Relaxed point defects in CuTi4N2 (R-3m)

Each is one defect in a periodic cell, named by the atoms that it adds and removes. Nearby atoms may have rearranged, and its site needn't be the most stable one. Unless it was free, the lattice is the bulk crystal's, which may come from another functional.

One N vacancy (Cu12N23Ti48), relaxed in r2SCAN:
83
Lattice="8.9429 5.1632 0 0 -10.3264 0 2.981 6.8843 -11.2379" pbc="T T T"
Cu 7.28 -0.585 -11.223
Cu 4.6 -0.535 -11.234
Cu 5.95 1.838 -11.231
Cu 8.697 1.869 -11.234
Cu 7.362 4.24 -11.233
Cu 4.57 4.251 -11.236
Cu 10.119 4.299 -11.234
Cu 8.754 6.599 -11.232
Cu 10.78 9.415 -11.228
Ti 4.487 -2.569 -9.237
Ti 2.967 0.007 -9.218
Ti 8.95 0.002 -9.228
Ti 10.434 2.568 -9.24
Ti 7.445 7.75 -9.214
Ti 10.428 7.728 -9.215
Ti 5.959 0.055 -9.114
Ti 4.436 2.561 -9.142
Ti 7.472 2.567 -9.126
Ti 3.029 5.133 -9.134
Ti 8.897 5.135 -9.115
Ti 5.967 5.197 -9.145
N 2.98 -1.722 -8.081
N 10.438 0.854 -8.057
N 8.94 8.604 -8.064
N 5.961 -1.715 -8.04
N 4.447 0.857 -7.987
N 7.473 0.851 -7.988
N 2.965 3.427 -7.993
N 8.962 3.422 -7.995
N 4.48 6.045 -8.006
N 7.45 6.043 -7.987
N 10.426 6.021 -8.032
Ti 2.974 -3.432 -6.887
Ti 5.959 -3.445 -6.858
Ti 4.459 -0.876 -6.864
Ti 10.419 -0.856 -6.867
Ti 8.949 1.714 -6.858
Ti 10.453 4.301 -6.862
Ti 7.45 -0.88 -6.846
Ti 2.98 1.727 -6.841
Ti 4.432 4.33 -6.774
Ti 8.95 6.894 -6.839
Ti 5.96 1.66 -6.74
Ti 7.512 4.327 -6.747
Ti 2.978 -5.171 -4.451
Ti 1.469 -2.565 -4.459
Ti 4.481 -2.591 -4.46
Ti 7.47 -2.598 -4.388
Ti 2.997 0.029 -4.409
Ti 5.97 0.012 -4.378
Ti 8.911 -0.003 -4.412
Ti 1.492 2.578 -4.391
Ti 5.983 5.142 -4.367
Ti 8.938 5.18 -4.377
Ti 4.49 2.575 -4.348
Ti 7.428 2.588 -4.349
N 1.49 -4.296 -3.29
N 4.468 -4.305 -3.27
N 2.983 -1.724 -3.294
N 2.982 -6.899 -3.227
N 7.46 -4.301 -3.169
N 5.979 -1.716 -3.245
N 8.944 -1.728 -3.2
N 1.487 0.865 -3.193
N 4.484 0.864 -3.172
N 7.443 0.869 -3.175
N 8.925 3.456 -3.224
N 5.96 3.436 -3.149
Ti 1.505 -6.005 -2.115
Ti 4.444 -6.007 -2.077
Ti 2.979 -3.439 -2.147
Ti 5.94 -3.428 -2.099
Ti 1.501 -0.884 -2.113
Ti 4.471 -0.89 -2.111
Ti 8.969 1.731 -2.103
Ti 8.947 -3.438 -1.969
Ti 7.466 -0.856 -2.021
Ti 2.976 1.705 -2.007
Ti 7.442 4.314 -1.976
Ti 5.962 1.717 -1.934
Cu 0.2 -5.047 -0.005
Cu 0.224 -0.277 0.001
Cu 2.999 -0.253 -0.009
